Relaxed point defects in AgCuGa2O4 (P-6m2)

Each is one defect in a periodic cell, named by the atoms that it adds and removes. Nearby atoms may have rearranged, and its site needn't be the most stable one. Unless it was free, the lattice is the bulk crystal's, which may come from another functional.

One interstitial Sc atom (Ag12Cu12Ga24O48Sc, charge +3), loosely relaxed in r2SCAN:
97
Lattice="8.9266 5.1538 0 0 10.3076 0 0 0 11.9235" pbc="T T T"
O 1.486 2.776 1.944
O 8.755 5.057 1.947
O 3.144 10.21 1.944
O 4.418 2.554 2.094
O 5.908 5.132 2.074
O 2.974 5.201 2.076
O 4.499 7.709 2.073
O 7.477 7.709 2.09
O 1.486 7.782 2.094
O 5.988 10.287 2.076
O 8.924 10.355 2.074
O 7.397 12.863 2.073
Sc 1.488 0.861 2.48
Ga 2.977 3.498 3.042
Ga 7.381 5.988 3.04
Ga 3.026 8.556 3.041
Ga 8.92 8.653 3.039
Ga 4.517 11.14 3.042
Ga 8.873 13.71 3.042
Ga 5.932 3.425 3.066
Ga 1.486 6.036 3.067
Ga 4.462 6.015 3.07
Ga 5.966 8.58 3.067
Ga 7.437 11.169 3.07
O 0.041 1.695 4.063
O 2.926 1.688 4.068
O 1.486 4.283 4.082
O 4.453 4.288 4.099
O 7.448 4.303 4.083
O 0.001 6.884 4.101
O 2.973 6.884 4.103
O 5.96 6.868 4.1
O 7.446 9.443 4.098
O 1.489 9.505 4.068
O 4.451 9.457 4.083
O 5.939 12.021 4.103
Ga 1.472 0.869 5.182
Cu 1.483 4.306 5.929
Cu 4.478 4.311 5.941
Cu 7.426 4.292 5.929
Cu 2.985 6.846 5.944
Cu 5.92 6.881 5.943
Cu 8.519 7.11 5.946
Cu 1.507 9 5.945
Cu 4.473 9.443 5.93
Cu 7.416 9.471 5.941
Cu 5.978 12.029 5.944
Cu 8.922 12.003 5.942
Cu 3.373 12.236 5.945
O 8.887 6.894 7.742
O 1.492 9.403 7.743
O 3.017 12.044 7.742
O 1.488 4.3 7.764
O 4.469 4.299 7.773
O 7.433 4.291 7.764
O 2.98 6.863 7.775
O 5.943 6.872 7.776
O 4.47 9.444 7.766
O 7.434 9.455 7.774
O 5.96 12.026 7.775
O 8.925 12.018 7.775
Ga 1.487 0.858 8.718
Ga 2.982 3.45 8.793
Ga 5.951 3.436 8.801
Ga 1.487 6.011 8.801
Ga 4.464 6.01 8.812
Ga 7.423 6.01 8.794
Ga 2.986 8.577 8.797
Ga 5.951 8.59 8.801
Ga 8.92 8.604 8.794
Ga 4.479 11.163 8.797
Ga 7.44 11.165 8.812
Ga 8.917 13.731 8.793
O 0.017 0.009 9.719
O 1.488 2.556 9.718
O 2.957 10.318 9.72
O 0.002 5.153 9.796
O 2.972 5.153 9.795
O 5.952 5.151 9.797
O 1.488 7.734 9.79
O 4.464 7.731 9.796
O 7.442 7.728 9.79
O 5.95 10.305 9.797
O 4.46 12.881 9.79
O 7.437 12.886 9.795
Ag 1.487 2.64 11.779
Ag 8.873 5.123 11.78
Ag 3.028 10.278 11.779
Ag 4.457 2.574 11.891
Ag 5.928 5.144 11.89
Ag 2.977 5.178 11.89
Ag 1.487 7.737 11.891
Ag 4.483 7.716 11.89
Ag 7.444 7.728 11.89
Ag 5.974 10.298 11.891
Ag 8.924 10.331 11.889
Ag 7.418 12.868 11.889

One interstitial Sc atom (Ag12Cu12Ga24O48Sc, charge +1), loosely relaxed in r2SCAN:
97
Lattice="8.9266 5.1538 0 0 10.3076 0 0 0 11.9235" pbc="T T T"
O 4.482 2.588 2.034
O 1.486 2.663 2.039
O 8.848 5.109 2.036
O 2.978 5.159 2.038
O 5.937 5.151 2.038
O 1.484 7.697 2.027
O 4.463 7.718 2.036
O 7.409 7.744 2.028
O 3.049 10.264 2.039
O 5.956 10.307 2.039
O 8.916 10.314 2.037
O 7.429 12.873 2.037
Ga 5.958 3.439 3.048
Ga 2.997 3.464 3.04
Ga 1.483 5.996 3.044
Ga 4.461 6.008 3.03
Ga 7.397 6.017 3.035
Ga 2.988 8.549 3.031
Ga 5.935 8.593 3.044
Ga 8.899 8.62 3.032
Ga 4.498 11.171 3.041
Ga 7.433 11.166 3.03
Ga 8.909 13.703 3.033
Sc 1.485 0.857 3.102
O 3.114 1.799 4.08
O 1.484 4.291 4.069
O 4.483 4.313 4.064
O 2.982 6.831 4.063
O 5.916 6.878 4.062
O 8.778 6.961 4.072
O 1.489 9.272 4.067
O 4.458 9.446 4.068
O 7.408 9.472 4.062
O 5.977 12.033 4.065
O 8.914 11.988 4.063
O 7.441 14.601 4.066
Cu 3.332 1.93 5.933
Cu 1.485 4.3 5.913
Cu 4.483 4.32 5.908
Cu 7.447 4.298 5.911
Cu 3.029 6.761 5.907
Cu 5.866 6.87 5.905
Cu 8.352 7.264 5.91
Cu 1.525 8.729 5.9
Cu 4.46 9.449 5.913
Cu 7.375 9.546 5.905
Cu 8.874 11.945 5.906
Cu 5.98 12.039 5.91
Ga 1.285 11.029 6.204
O 2.993 1.733 7.808
O 1.489 4.286 7.764
O 4.47 4.302 7.755
O 7.455 4.307 7.763
O 2.983 6.863 7.752
O 5.944 6.878 7.752
O 8.917 6.885 7.782
O 1.489 9.434 7.777
O 4.453 9.46 7.764
O 7.433 9.462 7.75
O 5.959 12.033 7.758
O 8.925 12.02 7.752
Ga 5.956 3.443 8.77
Ga 2.989 3.456 8.795
Ga 1.491 6.012 8.768
Ga 4.466 6.015 8.781
Ga 7.428 6.018 8.788
Ga 2.988 8.582 8.788
Ga 5.949 8.597 8.767
Ga 8.922 8.612 8.792
Ga 4.483 11.174 8.793
Ga 7.438 11.172 8.782
Ga 8.922 13.737 8.788
Ga 1.505 0.876 8.967
O 1.488 2.605 9.807
O 4.478 2.59 9.783
O 0 5.165 9.771
O 2.977 5.164 9.775
O 5.953 5.158 9.771
O 8.924 5.156 9.795
O 1.49 7.727 9.767
O 4.469 7.732 9.769
O 7.433 7.741 9.769
O 2.993 10.301 9.803
O 5.957 10.31 9.774
O 7.441 12.89 9.771
Ag 1.49 2.604 11.896
Ag 4.478 2.586 11.873
Ag 8.911 5.146 11.888
Ag 2.979 5.16 11.87
Ag 5.947 5.156 11.869
Ag 1.489 7.717 11.863
Ag 4.466 7.728 11.867
Ag 7.427 7.74 11.864
Ag 3 10.297 11.894
Ag 5.956 10.309 11.87
Ag 8.923 10.314 11.868
Ag 7.438 12.881 11.868

One interstitial Sc atom (Ag12Cu12Ga24O48Sc, charge +2, atomic moments summing to 0.9 μB), loosely relaxed in r2SCAN:
97
Lattice="8.9266 5.1538 0 0 10.3076 0 0 0 11.9235" pbc="T T T"
O 1.486 2.768 1.94
O 8.76 5.06 1.941
O 3.14 10.213 1.939
O 4.444 2.567 2.079
O 5.917 5.14 2.072
O 2.979 5.19 2.072
O 4.49 7.71 2.071
O 7.456 7.721 2.078
O 1.487 7.753 2.078
O 5.983 10.294 2.072
O 8.922 10.344 2.072
O 7.409 12.864 2.071
Sc 1.488 0.859 2.543
Ga 2.983 3.484 3.045
Ga 7.392 5.997 3.045
Ga 3.013 8.557 3.045
Ga 8.917 8.638 3.045
Ga 4.51 11.151 3.045
Ga 8.888 13.712 3.045
Ga 5.943 3.431 3.067
Ga 1.487 6.023 3.067
Ga 4.463 6.014 3.069
Ga 5.957 8.585 3.067
Ga 7.438 11.168 3.069
O 0.019 1.707 4.038
O 2.956 1.706 4.037
O 1.488 9.471 4.036
O 1.488 4.281 4.079
O 4.462 4.293 4.096
O 7.451 4.302 4.079
O 0.001 6.874 4.097
O 2.975 6.874 4.097
O 5.953 6.872 4.096
O 7.44 9.447 4.095
O 4.451 9.456 4.078
O 5.949 12.025 4.098
Ga 1.483 0.863 5.291
Cu 1.486 4.305 5.928
Cu 4.489 4.326 5.939
Cu 7.429 4.291 5.928
Cu 2.988 6.831 5.941
Cu 5.908 6.881 5.94
Cu 8.476 7.132 5.937
Cu 1.493 8.935 5.934
Cu 4.469 9.445 5.928
Cu 7.409 9.481 5.939
Cu 5.992 12.035 5.941
Cu 8.913 11.988 5.94
Cu 3.423 12.279 5.935
O 3.031 1.75 7.755
O 1.487 4.301 7.768
O 4.472 4.305 7.776
O 7.433 4.292 7.768
O 2.979 6.858 7.778
O 5.936 6.876 7.778
O 8.871 6.904 7.756
O 1.487 9.384 7.755
O 4.467 9.446 7.768
O 7.428 9.459 7.777
O 5.964 12.029 7.778
O 8.922 12.013 7.777
Ga 1.487 0.859 8.691
Ga 2.983 3.445 8.791
Ga 5.955 3.44 8.798
Ga 1.486 6.007 8.798
Ga 4.462 6.012 8.81
Ga 7.426 6.016 8.793
Ga 2.977 8.579 8.792
Ga 5.945 8.593 8.798
Ga 8.917 8.599 8.792
Ga 4.473 11.17 8.792
Ga 7.438 11.167 8.81
Ga 8.922 13.733 8.791
O 0.017 0.011 9.722
O 1.486 2.556 9.722
O 2.955 10.319 9.722
O 4.47 2.582 9.796
O 2.974 5.149 9.797
O 5.953 5.156 9.797
O 1.486 7.721 9.796
O 4.457 7.734 9.796
O 7.429 7.736 9.797
O 5.945 10.311 9.796
O 8.925 10.303 9.797
O 7.441 12.887 9.796
Ag 1.488 2.625 11.78
Ag 8.884 5.129 11.781
Ag 3.018 10.283 11.78
Ag 4.468 2.579 11.89
Ag 5.935 5.149 11.891
Ag 2.978 5.169 11.891
Ag 1.488 7.726 11.89
Ag 4.474 7.72 11.891
Ag 7.433 7.734 11.89
Ag 5.965 10.304 11.891
Ag 8.922 10.323 11.891
Ag 7.427 12.874 11.891
